Relaxed surfaces of Hf2Zr3N4 (P-3m1)

Miller indices refer to the conventional cell with roughly a = 3.2 Å, c = 13.3 Å. A slab's termination, or an adsorbate's site, needn't be the most stable one. Unless it was free, the lattice is the bulk crystal's, which may come from another functional.

A (10-13) slab (16 Hf, 32 N and 24 Zr atoms), relaxed in HSE06+D4 with the first 36 atoms held:
72
Lattice="6.4594 0 0 1.6149 15.6315 0 0 0 22.7036" pbc="T T F"
N 1.615 1.754 6.321
N 4.845 1.754 6.321
Zr 3.23 3.315 6.29
Zr 6.459 3.315 6.29
Hf 3.23 0.226 6.608
Hf 6.46 0.226 6.608
N 3.23 11.042 6.613
N 6.46 11.042 6.613
N 3.23 14.27 6.574
N 6.46 14.27 6.574
N 3.23 7.927 6.729
N 6.459 7.927 6.729
Zr 1.615 6.311 6.827
Zr 4.845 6.311 6.827
Hf 1.615 9.496 6.819
Hf 4.845 9.496 6.819
Zr 1.615 12.658 6.768
Zr 4.845 12.658 6.768
N 3.23 0.301 8.715
N 6.46 0.301 8.715
Zr 1.616 1.956 8.683
Zr 4.845 1.956 8.683
N 1.615 9.477 8.886
N 4.844 9.477 8.886
N 1.615 12.82 8.915
N 4.844 12.82 8.915
Hf 3.23 14.377 8.909
Hf 6.46 14.377 8.909
N 1.615 6.341 9.04
N 4.844 6.341 9.04
Zr 3.23 11.158 9.003
Zr 6.459 11.158 9.003
Zr 3.229 4.69 9.13
Zr 6.459 4.69 9.13
Hf 3.23 7.891 9.059
Hf 6.459 7.891 9.059
Zr 3.228 0.42 11.055
Zr 6.457 0.42 11.055
Hf 1.614 12.862 11.126
Hf 4.844 12.862 11.126
N 3.23 14.41 11.147
N 6.46 14.41 11.147
Zr 1.612 9.589 11.187
Zr 4.841 9.589 11.187
Hf 1.613 6.374 11.277
Hf 4.843 6.374 11.277
N 3.228 7.938 11.268
N 6.458 7.938 11.268
N 3.227 11.26 11.286
N 6.457 11.26 11.286
N 3.228 4.82 11.449
N 6.458 4.82 11.449
Zr 1.617 3.177 11.495
Zr 4.846 3.177 11.495
Hf 3.227 11.246 13.346
Hf 6.456 11.246 13.346
Zr 3.234 14.43 13.338
Zr 6.464 14.43 13.338
Zr 3.228 8.086 13.398
Zr 6.457 8.086 13.398
N 1.612 12.827 13.437
N 4.842 12.827 13.437
N 1.612 9.702 13.55
N 4.842 9.702 13.55
Hf 3.228 4.898 13.552
Hf 6.457 4.898 13.552
N 1.612 6.488 13.598
N 4.842 6.488 13.598
N 1.613 3.352 13.839
N 4.843 3.352 13.839
Zr 3.225 1.818 13.859
Zr 6.455 1.818 13.859

A (10-13) slab with O added as an adsorbate (16 Hf, 32 N, 1 O and 24 Zr atoms), relaxed in HSE06+D4 with the first 36 atoms held:
73
Lattice="6.4594 0 0 1.6149 15.6315 0 0 0 22.7036" pbc="T T F"
N 1.615 1.754 6.321
N 4.845 1.754 6.321
Zr 3.23 3.315 6.29
Zr 6.459 3.315 6.29
Hf 3.23 0.226 6.608
Hf 6.46 0.226 6.608
N 3.23 11.042 6.613
N 6.46 11.042 6.613
N 3.23 14.27 6.574
N 6.46 14.27 6.574
N 3.23 7.927 6.729
N 6.459 7.927 6.729
Zr 1.615 6.311 6.827
Zr 4.845 6.311 6.827
Hf 1.615 9.496 6.819
Hf 4.845 9.496 6.819
Zr 1.615 12.658 6.768
Zr 4.845 12.658 6.768
N 3.23 0.301 8.715
N 6.46 0.301 8.715
Zr 1.616 1.956 8.683
Zr 4.845 1.956 8.683
N 1.615 9.477 8.886
N 4.844 9.477 8.886
N 1.615 12.82 8.915
N 4.844 12.82 8.915
Hf 3.23 14.377 8.909
Hf 6.46 14.377 8.909
N 1.615 6.341 9.04
N 4.844 6.341 9.04
Zr 3.23 11.158 9.003
Zr 6.459 11.158 9.003
Zr 3.229 4.69 9.13
Zr 6.459 4.69 9.13
Hf 3.23 7.891 9.059
Hf 6.459 7.891 9.059
Zr 3.227 0.419 11.053
Zr 6.457 0.418 11.051
Hf 1.62 12.875 11.121
Hf 4.838 12.874 11.123
N 6.458 14.423 11.141
Zr 1.61 9.594 11.188
Zr 4.846 9.595 11.187
N 3.23 14.398 11.162
Hf 1.617 6.37 11.28
Hf 4.844 6.381 11.278
N 3.226 7.944 11.26
N 6.463 7.937 11.256
N 3.227 11.28 11.299
N 6.458 11.273 11.297
Zr 1.619 3.144 11.507
Zr 4.849 3.161 11.507
N 3.231 4.816 11.46
N 6.459 4.817 11.46
Hf 6.458 11.245 13.35
Zr 6.463 14.433 13.294
Zr 3.23 8.104 13.387
Zr 6.459 8.1 13.384
Hf 3.227 11.275 13.354
N 1.619 12.842 13.422
N 4.838 12.842 13.424
Zr 3.233 14.589 13.415
Hf 3.238 4.9 13.555
Hf 6.453 4.9 13.554
N 1.615 6.489 13.593
N 4.844 6.488 13.6
N 1.615 9.728 13.554
N 4.843 9.729 13.552
N 1.616 3.399 13.797
N 4.846 3.38 13.846
Zr 3.204 1.761 13.901
Zr 6.489 1.761 13.902
O 1.618 0.577 14.664

A (10-13) slab with N added as an adsorbate (16 Hf, 33 N and 24 Zr atoms), relaxed in r2SCAN with the first 36 atoms held:
73
Lattice="6.4594 0 0 1.6149 15.6315 0 0 0 22.7036" pbc="T T F"
N 1.615 1.754 6.321
N 4.845 1.754 6.321
Zr 3.23 3.315 6.29
Zr 6.459 3.315 6.29
Hf 3.23 0.226 6.608
Hf 6.46 0.226 6.608
N 3.23 11.042 6.613
N 6.46 11.042 6.613
N 3.23 14.27 6.574
N 6.46 14.27 6.574
N 3.23 7.927 6.729
N 6.459 7.927 6.729
Zr 1.615 6.311 6.827
Zr 4.845 6.311 6.827
Hf 1.615 9.496 6.819
Hf 4.845 9.496 6.819
Zr 1.615 12.658 6.768
Zr 4.845 12.658 6.768
N 3.23 0.301 8.715
N 6.46 0.301 8.715
Zr 1.616 1.956 8.683
Zr 4.845 1.956 8.683
N 1.615 9.477 8.886
N 4.844 9.477 8.886
N 1.615 12.82 8.915
N 4.844 12.82 8.915
Hf 3.23 14.377 8.909
Hf 6.46 14.377 8.909
N 1.615 6.341 9.04
N 4.844 6.341 9.04
Zr 3.23 11.158 9.003
Zr 6.459 11.158 9.003
Zr 3.229 4.69 9.13
Zr 6.459 4.69 9.13
Hf 3.23 7.891 9.059
Hf 6.459 7.891 9.059
Zr 3.229 0.424 11.073
Zr 6.459 0.424 11.073
Hf 1.625 12.877 11.149
Hf 4.834 12.877 11.15
Zr 1.613 9.612 11.198
Zr 4.846 9.612 11.198
N 3.229 14.411 11.168
N 6.459 14.418 11.162
Hf 1.614 6.365 11.298
Hf 4.845 6.373 11.293
N 3.227 7.939 11.281
N 6.461 7.936 11.276
N 3.229 11.293 11.327
N 6.459 11.288 11.317
Zr 1.614 3.154 11.526
Zr 4.843 3.159 11.545
N 3.234 4.82 11.497
N 6.454 4.819 11.498
Zr 6.46 14.441 13.334
Zr 3.229 8.118 13.427
Zr 6.461 8.118 13.424
Hf 3.229 11.271 13.392
Hf 6.459 11.256 13.383
N 1.611 12.832 13.452
N 4.849 12.832 13.451
Zr 3.23 14.57 13.495
Hf 3.238 4.913 13.601
Hf 6.451 4.913 13.6
N 1.615 6.496 13.624
N 4.843 6.495 13.621
N 1.616 9.734 13.594
N 4.843 9.734 13.596
N 1.615 3.421 13.834
N 4.844 3.428 13.914
Zr 3.172 1.765 14.003
Zr 6.52 1.766 14.003
N 1.615 0.557 14.707

A (10-13) slab with N added as an adsorbate (16 Hf, 33 N and 24 Zr atoms), relaxed in r2SCAN with the first 36 atoms held:
73
Lattice="6.4594 0 0 1.6149 15.6315 0 0 0 22.7036" pbc="T T F"
N 1.615 1.754 6.321
N 4.845 1.754 6.321
Zr 3.23 3.315 6.29
Zr 6.459 3.315 6.29
Hf 3.23 0.226 6.608
Hf 6.46 0.226 6.608
N 3.23 11.042 6.613
N 6.46 11.042 6.613
N 3.23 14.27 6.574
N 6.46 14.27 6.574
N 3.23 7.927 6.729
N 6.459 7.927 6.729
Zr 1.615 6.311 6.827
Zr 4.845 6.311 6.827
Hf 1.615 9.496 6.819
Hf 4.845 9.496 6.819
Zr 1.615 12.658 6.768
Zr 4.845 12.658 6.768
N 3.23 0.301 8.715
N 6.46 0.301 8.715
Zr 1.616 1.956 8.683
Zr 4.845 1.956 8.683
N 1.615 9.477 8.886
N 4.844 9.477 8.886
N 1.615 12.82 8.915
N 4.844 12.82 8.915
Hf 3.23 14.377 8.909
Hf 6.46 14.377 8.909
N 1.615 6.341 9.04
N 4.844 6.341 9.04
Zr 3.23 11.158 9.003
Zr 6.459 11.158 9.003
Zr 3.229 4.69 9.13
Zr 6.459 4.69 9.13
Hf 3.23 7.891 9.059
Hf 6.459 7.891 9.059
Zr 6.457 0.418 11.04
Hf 1.614 12.837 11.131
Hf 4.843 12.82 11.128
Zr 3.229 0.436 11.172
Zr 1.615 9.598 11.196
Zr 4.843 9.595 11.195
N 3.243 14.392 11.191
N 6.445 14.392 11.19
Hf 1.612 6.384 11.285
Hf 4.846 6.388 11.288
N 3.227 7.935 11.271
N 6.461 7.94 11.272
N 3.226 11.268 11.31
N 6.463 11.267 11.312
Zr 1.614 3.203 11.532
Zr 4.843 3.204 11.534
N 3.229 4.845 11.468
N 6.458 4.843 11.472
Zr 3.23 8.109 13.426
Zr 6.459 8.108 13.428
Hf 3.223 11.21 13.378
Hf 6.464 11.209 13.38
N 4.844 12.763 13.43
Zr 3.217 14.393 13.376
Zr 6.467 14.389 13.376
N 3.23 0.041 13.535
N 1.614 12.756 13.466
Hf 3.229 4.962 13.581
Hf 6.459 4.96 13.59
N 1.614 6.519 13.628
N 4.843 6.518 13.627
N 1.615 9.699 13.601
N 4.844 9.7 13.598
Zr 6.461 1.919 13.9
N 1.583 3.46 13.922
N 4.876 3.459 13.924
Zr 3.229 1.954 14.028

A (10-13) slab with H added as an adsorbate (1 H, 16 Hf, 32 N and 24 Zr atoms), relaxed in HSE06+D4 with the first 36 atoms held:
73
Lattice="6.4594 0 0 1.6149 15.6315 0 0 0 22.7036" pbc="T T F"
N 1.615 1.754 6.321
N 4.845 1.754 6.321
Zr 3.23 3.315 6.29
Zr 6.459 3.315 6.29
Hf 3.23 0.226 6.608
Hf 6.46 0.226 6.608
N 3.23 11.042 6.613
N 6.46 11.042 6.613
N 3.23 14.27 6.574
N 6.46 14.27 6.574
N 3.23 7.927 6.729
N 6.459 7.927 6.729
Zr 1.615 6.311 6.827
Zr 4.845 6.311 6.827
Hf 1.615 9.496 6.819
Hf 4.845 9.496 6.819
Zr 1.615 12.658 6.768
Zr 4.845 12.658 6.768
N 3.23 0.301 8.715
N 6.46 0.301 8.715
Zr 1.616 1.956 8.683
Zr 4.845 1.956 8.683
N 1.615 9.477 8.886
N 4.844 9.477 8.886
N 1.615 12.82 8.915
N 4.844 12.82 8.915
Hf 3.23 14.377 8.909
Hf 6.46 14.377 8.909
N 1.615 6.341 9.04
N 4.844 6.341 9.04
Zr 3.23 11.158 9.003
Zr 6.459 11.158 9.003
Zr 3.229 4.69 9.13
Zr 6.459 4.69 9.13
Hf 3.23 7.891 9.059
Hf 6.459 7.891 9.059
Zr 3.23 0.429 11.045
Zr 6.453 0.428 11.046
Hf 1.613 12.866 11.125
Hf 4.845 12.865 11.125
N 6.458 14.415 11.149
Zr 1.611 9.592 11.188
Zr 4.842 9.592 11.187
N 3.23 14.407 11.166
Hf 1.615 6.376 11.279
Hf 4.843 6.376 11.279
N 3.228 7.941 11.266
N 6.458 7.938 11.266
N 3.227 11.271 11.29
N 6.458 11.264 11.286
N 3.229 4.818 11.449
Zr 1.618 3.174 11.494
Zr 4.847 3.174 11.497
N 6.458 4.819 11.451
Hf 6.457 11.244 13.345
Hf 3.227 11.259 13.35
Zr 6.463 14.421 13.322
Zr 3.234 14.495 13.348
Zr 3.228 8.092 13.396
Zr 6.459 8.089 13.394
N 1.618 12.836 13.427
N 4.838 12.835 13.429
Hf 3.231 4.898 13.551
Hf 6.455 4.898 13.551
N 1.613 6.487 13.595
N 4.843 6.486 13.602
N 1.613 9.709 13.554
N 4.843 9.709 13.552
N 1.613 3.364 13.837
N 4.844 3.358 13.826
Zr 3.223 1.81 13.866
Zr 6.46 1.813 13.867
H 1.613 0.593 14.534

A (10-13) slab with N added as an adsorbate (16 Hf, 33 N and 24 Zr atoms), relaxed in HSE06+D4 with the first 36 atoms held:
73
Lattice="6.4594 0 0 1.6149 15.6315 0 0 0 22.7036" pbc="T T F"
N 1.615 1.754 6.321
N 4.845 1.754 6.321
Zr 3.23 3.315 6.29
Zr 6.459 3.315 6.29
Hf 3.23 0.226 6.608
Hf 6.46 0.226 6.608
N 3.23 11.042 6.613
N 6.46 11.042 6.613
N 3.23 14.27 6.574
N 6.46 14.27 6.574
N 3.23 7.927 6.729
N 6.459 7.927 6.729
Zr 1.615 6.311 6.827
Zr 4.845 6.311 6.827
Hf 1.615 9.496 6.819
Hf 4.845 9.496 6.819
Zr 1.615 12.658 6.768
Zr 4.845 12.658 6.768
N 3.23 0.301 8.715
N 6.46 0.301 8.715
Zr 1.616 1.956 8.683
Zr 4.845 1.956 8.683
N 1.615 9.477 8.886
N 4.844 9.477 8.886
N 1.615 12.82 8.915
N 4.844 12.82 8.915
Hf 3.23 14.377 8.909
Hf 6.46 14.377 8.909
N 1.615 6.341 9.04
N 4.844 6.341 9.04
Zr 3.23 11.158 9.003
Zr 6.459 11.158 9.003
Zr 3.229 4.69 9.13
Zr 6.459 4.69 9.13
Hf 3.23 7.891 9.059
Hf 6.459 7.891 9.059
Zr 3.229 0.409 11.056
Zr 6.456 0.41 11.055
Hf 1.627 12.881 11.123
Hf 4.834 12.88 11.123
N 6.459 14.414 11.149
Zr 1.611 9.593 11.182
Zr 4.847 9.594 11.18
N 3.231 14.409 11.155
Hf 1.615 6.367 11.281
Hf 4.846 6.375 11.277
N 3.228 7.943 11.258
N 6.462 7.939 11.253
N 3.228 11.28 11.298
N 6.46 11.273 11.295
Zr 1.619 3.152 11.499
Zr 4.848 3.161 11.52
N 3.235 4.81 11.465
N 6.455 4.811 11.466
Hf 6.459 11.25 13.346
Zr 6.462 14.439 13.302
Zr 3.229 8.103 13.38
Zr 6.463 8.102 13.378
Hf 3.229 11.265 13.35
N 1.608 12.823 13.418
N 4.852 12.823 13.42
Zr 3.233 14.569 13.446
N 4.843 9.725 13.545
Hf 3.237 4.909 13.56
Hf 6.454 4.91 13.56
N 1.617 6.496 13.596
N 4.845 6.495 13.593
N 1.617 9.725 13.55
N 1.617 3.418 13.79
Zr 3.175 1.755 13.949
Zr 6.521 1.755 13.95
N 4.848 3.422 13.854
N 1.619 0.562 14.627

A (10-13) slab with N added as an adsorbate (16 Hf, 33 N and 24 Zr atoms), relaxed in HSE06+D4 with the first 36 atoms held:
73
Lattice="6.4594 0 0 1.6149 15.6315 0 0 0 22.7036" pbc="T T F"
N 1.615 1.754 6.321
N 4.845 1.754 6.321
Zr 3.23 3.315 6.29
Zr 6.459 3.315 6.29
Hf 3.23 0.226 6.608
Hf 6.46 0.226 6.608
N 3.23 11.042 6.613
N 6.46 11.042 6.613
N 3.23 14.27 6.574
N 6.46 14.27 6.574
N 3.23 7.927 6.729
N 6.459 7.927 6.729
Zr 1.615 6.311 6.827
Zr 4.845 6.311 6.827
Hf 1.615 9.496 6.819
Hf 4.845 9.496 6.819
Zr 1.615 12.658 6.768
Zr 4.845 12.658 6.768
N 3.23 0.301 8.715
N 6.46 0.301 8.715
Zr 1.616 1.956 8.683
Zr 4.845 1.956 8.683
N 1.615 9.477 8.886
N 4.844 9.477 8.886
N 1.615 12.82 8.915
N 4.844 12.82 8.915
Hf 3.23 14.377 8.909
Hf 6.46 14.377 8.909
N 1.615 6.341 9.04
N 4.844 6.341 9.04
Zr 3.23 11.158 9.003
Zr 6.459 11.158 9.003
Zr 3.229 4.69 9.13
Zr 6.459 4.69 9.13
Hf 3.23 7.891 9.059
Hf 6.459 7.891 9.059
Zr 6.455 0.412 11.015
Zr 3.228 0.425 11.134
Hf 1.613 12.844 11.112
Hf 4.844 12.831 11.113
Zr 1.612 9.59 11.175
Zr 4.845 9.589 11.177
N 3.239 14.395 11.171
N 6.448 14.394 11.172
Hf 1.615 6.382 11.271
Hf 4.846 6.386 11.271
N 3.229 7.946 11.253
N 6.46 7.949 11.251
N 3.224 11.256 11.282
N 6.463 11.256 11.282
N 3.229 4.84 11.426
N 6.46 4.84 11.433
Zr 1.619 3.213 11.51
Zr 4.846 3.215 11.509
Hf 3.222 11.206 13.34
Hf 6.463 11.206 13.34
Zr 3.228 14.402 13.335
Zr 6.463 14.399 13.336
Zr 3.231 8.098 13.384
Zr 6.459 8.099 13.385
N 1.615 12.763 13.425
N 4.843 12.757 13.4
N 3.231 0.024 13.547
Hf 3.23 4.959 13.541
Hf 6.46 4.961 13.551
N 1.615 6.527 13.603
N 4.845 6.527 13.601
N 1.614 9.692 13.552
N 4.844 9.696 13.55
Zr 6.46 1.932 13.854
N 4.877 3.449 13.883
N 1.584 3.455 13.882
Zr 3.228 1.954 13.962

A (10-13) slab with O added as an adsorbate (16 Hf, 32 N, 1 O and 24 Zr atoms), relaxed in RPBE with the first 36 atoms held:
73
Lattice="6.5149 0 0 1.6287 15.7546 0 0 0 22.7705" pbc="T T F"
N 1.628 1.786 6.304
N 4.886 1.786 6.304
Zr 3.257 3.331 6.3
Zr 6.515 3.331 6.3
Hf 3.257 0.229 6.614
Hf 6.515 0.229 6.614
N 3.258 11.141 6.612
N 6.515 11.141 6.612
N 3.258 14.376 6.554
N 6.515 14.376 6.554
N 3.257 7.98 6.708
N 6.515 7.98 6.708
Hf 1.629 9.57 6.832
Hf 4.886 9.57 6.832
Zr 1.629 12.764 6.767
Zr 4.886 12.764 6.767
Zr 1.629 6.384 6.851
Zr 4.886 6.384 6.851
Zr 1.629 1.962 8.692
Zr 4.887 1.962 8.692
N 3.257 0.311 8.755
N 6.515 0.311 8.755
N 1.629 9.563 8.93
N 4.886 9.563 8.93
N 1.629 12.91 8.93
N 4.886 12.91 8.93
Hf 3.257 14.495 8.927
Hf 6.515 14.495 8.927
Zr 3.257 11.24 9.026
Zr 6.515 11.24 9.026
N 1.629 6.37 9.071
N 4.886 6.37 9.071
Hf 3.257 7.951 9.077
Hf 6.515 7.951 9.077
Zr 3.257 4.72 9.166
Zr 6.515 4.72 9.166
Zr 3.259 0.426 11.108
Zr 6.51 0.427 11.107
Zr 1.633 9.678 11.25
Zr 4.882 9.678 11.249
Hf 1.623 12.967 11.192
Hf 4.89 12.967 11.192
N 3.256 14.547 11.187
N 6.514 14.519 11.219
Hf 1.629 6.414 11.341
Hf 4.886 6.407 11.346
N 3.26 7.993 11.328
N 6.513 8.001 11.333
N 3.257 11.356 11.343
N 6.515 11.362 11.352
N 3.256 4.838 11.522
N 6.516 4.84 11.521
Zr 1.629 3.18 11.586
Zr 4.887 3.167 11.585
Hf 3.257 11.33 13.437
Hf 6.515 11.359 13.448
Zr 3.257 14.511 13.365
Zr 3.258 8.158 13.492
Zr 6.516 8.161 13.495
N 1.619 12.946 13.537
N 4.896 12.945 13.539
Zr 6.514 14.678 13.522
Hf 3.249 4.928 13.654
Hf 6.524 4.929 13.655
N 1.628 6.534 13.716
N 4.888 6.536 13.708
N 1.627 9.789 13.669
N 4.887 9.787 13.667
N 4.888 3.405 13.921
Zr 3.297 1.786 14.014
Zr 6.481 1.784 14.015
N 1.629 3.387 13.982
O 4.888 0.547 14.806

A (10-13) slab with H added as an adsorbate (1 H, 16 Hf, 32 N and 24 Zr atoms), relaxed in RPBE with the first 36 atoms held:
73
Lattice="6.5149 0 0 1.6287 15.7546 0 0 0 22.7705" pbc="T T F"
N 1.628 1.786 6.304
N 4.886 1.786 6.304
Zr 3.257 3.331 6.3
Zr 6.515 3.331 6.3
Hf 3.257 0.229 6.614
Hf 6.515 0.229 6.614
N 3.258 11.141 6.612
N 6.515 11.141 6.612
N 3.258 14.376 6.554
N 6.515 14.376 6.554
N 3.257 7.98 6.708
N 6.515 7.98 6.708
Hf 1.629 9.57 6.832
Hf 4.886 9.57 6.832
Zr 1.629 12.764 6.767
Zr 4.886 12.764 6.767
Zr 1.629 6.384 6.851
Zr 4.886 6.384 6.851
Zr 1.629 1.962 8.692
Zr 4.887 1.962 8.692
N 3.257 0.311 8.755
N 6.515 0.311 8.755
N 1.629 9.563 8.93
N 4.886 9.563 8.93
N 1.629 12.91 8.93
N 4.886 12.91 8.93
Hf 3.257 14.495 8.927
Hf 6.515 14.495 8.927
Zr 3.257 11.24 9.026
Zr 6.515 11.24 9.026
N 1.629 6.37 9.071
N 4.886 6.37 9.071
Hf 3.257 7.951 9.077
Hf 6.515 7.951 9.077
Zr 3.257 4.72 9.166
Zr 6.515 4.72 9.166
Zr 3.257 0.431 11.099
Zr 6.511 0.431 11.1
Zr 1.627 9.67 11.25
Zr 4.888 9.669 11.249
Hf 1.626 12.955 11.193
Hf 4.887 12.956 11.193
N 3.256 14.525 11.225
N 6.513 14.536 11.201
Hf 1.629 6.414 11.344
Hf 4.887 6.413 11.344
N 3.257 7.995 11.336
N 6.515 7.992 11.334
N 6.514 11.348 11.34
N 3.258 11.354 11.346
N 3.258 4.837 11.518
N 6.514 4.837 11.519
Zr 1.629 3.181 11.574
Zr 4.886 3.182 11.576
Hf 3.257 11.345 13.445
Hf 6.514 11.33 13.437
Zr 6.512 14.512 13.41
Zr 3.255 14.587 13.446
Zr 3.258 8.149 13.503
Zr 6.516 8.146 13.499
N 1.636 12.94 13.548
N 4.879 12.939 13.547
Hf 3.262 4.921 13.655
Hf 6.514 4.92 13.655
N 1.631 6.528 13.713
N 4.887 6.528 13.716
N 1.629 9.772 13.666
N 4.885 9.773 13.666
Zr 3.257 1.81 13.977
Zr 6.527 1.811 13.978
N 1.632 3.373 13.959
N 4.89 3.365 13.953
H 1.633 0.572 14.673

A (10-13) slab with Hf2N2Zr3 beyond the crystal's formula (20 Hf, 38 N and 30 Zr atoms), relaxed in r2SCAN:
88
Lattice="3.2297 0 0 0 31.2629 0 0 0 25.0635" pbc="T T F"
Zr 0 3.298 7.521
Zr 1.615 18.967 7.53
N 1.615 1.746 7.554
N 0 17.408 7.56
Hf 0 0.209 7.84
N 0 11.042 7.786
N 0 14.295 7.803
Hf 1.615 15.864 7.829
N 1.615 26.675 7.828
N 1.615 29.891 7.816
Zr 1.615 12.648 7.986
N 1.615 23.566 7.985
Zr 0 28.261 8.007
Zr 1.615 6.24 8.064
Hf 1.615 9.604 8.076
Zr 0 21.99 8.11
Hf 0 25.141 8.115
N 0 0.296 9.942
Zr 1.615 1.966 9.911
N 1.615 15.935 9.931
Zr 0 17.597 9.914
Hf 0 14.381 10.121
Hf 1.615 29.998 10.139
Hf 0 7.903 10.23
Zr 0 11.13 10.171
N 1.615 12.819 10.183
Zr 1.615 26.788 10.21
N 0 28.447 10.198
N 1.615 9.5 10.277
Hf 1.615 23.548 10.298
N 0 25.128 10.259
Zr 0 4.718 10.358
N 1.615 6.332 10.38
Zr 1.615 20.334 10.382
N 0 21.999 10.384
Zr 0 0.414 12.273
Zr 1.615 16.036 12.266
Hf 1.615 12.856 12.448
N 0 14.403 12.361
N 1.615 30.039 12.378
N 0 7.963 12.491
Zr 1.615 9.609 12.508
N 0 11.278 12.511
Hf 0 28.489 12.481
Hf 1.615 6.394 12.582
Hf 0 22.027 12.615
N 1.615 23.605 12.553
Zr 0 25.274 12.555
N 1.615 26.92 12.573
N 0 4.844 12.685
N 1.615 20.48 12.702
Zr 1.615 3.206 12.79
Zr 0 18.846 12.797
N 1.615 12.884 14.679
Zr 0 14.549 14.682
N 0 28.551 14.684
Zr 1.615 30.165 14.705
N 1.615 9.755 14.804
Hf 0 11.335 14.766
N 0 25.383 14.787
Hf 1.615 26.979 14.834
Hf 0 4.885 14.925
N 1.615 6.436 14.866
Zr 0 8.094 14.853
Hf 1.615 20.501 14.943
N 0 22.063 14.881
Zr 1.615 23.753 14.892
N 1.615 3.324 15.122
Zr 1.615 17.285 15.149
N 0 18.947 15.132
Zr 0 1.654 15.152
Hf 1.615 9.741 16.949
Zr 1.615 12.892 16.953
Hf 0 25.279 16.988
Zr 0 28.642 16.999
Zr 1.615 6.622 17.057
N 0 11.316 17.078
Zr 0 22.235 17.077
Hf 1.615 3.411 17.223
N 0 4.992 17.247
N 0 8.208 17.235
Hf 0 19.018 17.235
N 1.615 20.588 17.261
N 1.615 23.841 17.277
Zr 1.615 0.322 17.543
N 0 1.874 17.509
Zr 0 15.915 17.533
N 1.615 17.474 17.503

A (10-13) slab with Hf2N2Zr3 beyond the crystal's formula (10 Hf, 18 N and 15 Zr atoms), relaxed in r2SCAN:
43
Lattice="3.2297 0 0 1.6149 15.6315 0 0 0 25.0635" pbc="T T F"
Zr 3.23 3.321 7.533
N 1.615 1.765 7.564
Hf 3.23 0.224 7.839
N 3.23 11.038 7.791
N 3.23 14.289 7.809
Zr 1.615 12.646 7.991
Zr 1.615 6.26 8.072
Hf 1.615 9.599 8.076
N 3.23 0.299 9.942
Zr 1.615 1.973 9.919
Hf 3.23 14.377 10.129
Hf 3.23 7.916 10.238
Zr 3.23 11.124 10.17
N 1.615 12.814 10.188
N 1.615 9.507 10.288
Zr 3.23 4.734 10.367
N 1.615 6.344 10.398
Zr 3.23 0.403 12.269
N 3.23 14.399 12.364
N 3.23 7.975 12.523
Zr 1.615 9.626 12.532
N 3.23 11.276 12.541
Hf 1.615 12.849 12.467
Hf 1.615 6.403 12.596
N 3.23 4.852 12.699
Zr 1.615 3.216 12.795
N 1.615 12.907 14.665
Zr 3.23 14.518 14.697
N 1.615 9.744 14.776
Hf 3.23 11.336 14.825
Hf 3.23 4.875 14.935
N 1.615 6.437 14.875
Zr 3.23 8.127 14.894
Zr 3.23 1.647 15.145
N 1.615 3.321 15.122
Hf 1.615 9.653 16.987
Zr 1.615 12.991 16.991
Zr 1.615 6.605 17.072
Hf 1.615 3.396 17.225
N 3.23 4.963 17.254
N 3.23 8.214 17.272
Zr 1.615 0.299 17.53
N 3.23 1.855 17.5

A (10-13) slab with Hf4N4Zr2 beyond the crystal's formula (20 Hf, 36 N and 26 Zr atoms), relaxed in r2SCAN:
82
Lattice="3.2297 0 0 0 31.2629 0 0 0 27.0973" pbc="T T F"
N 0 28.214 7.623
N 0 0.197 7.69
Hf 1.615 1.665 7.708
Hf 1.615 26.789 7.909
Zr 1.615 29.805 7.862
Zr 0 3.436 9.726
Zr 1.615 18.903 9.725
N 1.615 1.801 9.825
N 0 17.359 9.768
Hf 0 0.288 9.989
Zr 0 28.268 10.013
N 0 11.09 10.11
N 0 14.266 10.062
Hf 1.615 15.84 10.077
N 1.615 23.447 10.144
Hf 0 24.978 10.051
N 1.615 26.609 10.052
N 1.615 29.943 10.061
N 0 8.003 10.176
Zr 0 21.848 10.245
Zr 1.615 6.453 10.323
Zr 1.615 12.665 10.26
Hf 1.615 9.544 10.355
Zr 1.615 1.916 12.132
Zr 0 17.576 12.129
N 0 0.276 12.227
N 1.615 15.927 12.184
N 0 25.087 12.248
Zr 1.615 26.748 12.301
N 0 28.41 12.34
Hf 1.615 29.981 12.303
N 1.615 12.832 12.412
Hf 0 14.386 12.403
Hf 1.615 23.528 12.437
Zr 0 4.712 12.543
Hf 0 7.935 12.506
N 1.615 9.526 12.49
Zr 0 11.172 12.501
N 0 21.949 12.452
N 1.615 6.383 12.575
Zr 1.615 20.295 12.564
Zr 1.615 16.089 14.533
N 1.615 30.001 14.522
Zr 0 0.409 14.554
N 0 14.435 14.645
Zr 0 25.212 14.597
N 1.615 26.858 14.607
Hf 0 28.449 14.591
Hf 1.615 12.856 14.66
Hf 0 21.998 14.694
N 1.615 23.552 14.686
Hf 1.615 6.404 14.794
N 0 7.975 14.757
Zr 1.615 9.636 14.796
N 0 11.298 14.849
N 0 4.845 14.871
N 1.615 20.457 14.913
Zr 1.615 3.206 14.965
Zr 0 18.809 14.969
Hf 1.615 26.84 16.743
Zr 1.615 23.719 16.837
Zr 1.615 29.931 16.774
Zr 0 14.536 16.852
N 0 28.381 16.921
N 1.615 6.441 17.037
N 1.615 9.776 17.045
Hf 0 11.406 17.046
N 1.615 12.937 16.954
Hf 1.615 20.544 17.021
N 0 22.119 17.035
N 0 25.294 16.987
Hf 0 4.833 17.108
Zr 0 8.117 17.084
N 1.615 3.32 17.272
N 0 19.026 17.329
Zr 0 1.686 17.372
Zr 1.615 17.481 17.372
Zr 1.615 6.58 19.235
Hf 1.615 9.596 19.189
Hf 1.615 3.457 19.39
N 0 4.924 19.408
N 0 8.17 19.475
